Relaxed crystal structures

Cu2MgO4 (I41/a), relaxed in HSE06:
{"group": "I4_1/a", "origin": 2, "cell": {"a": 5.384, "c": 9.26}, "sites": [["Mg", "4a", 0, 0.25, 0.125], ["Cu", "8d", 0, 0, 0.5], ["O", "16f", 0.1548, 0.0439, 0.3269]]}
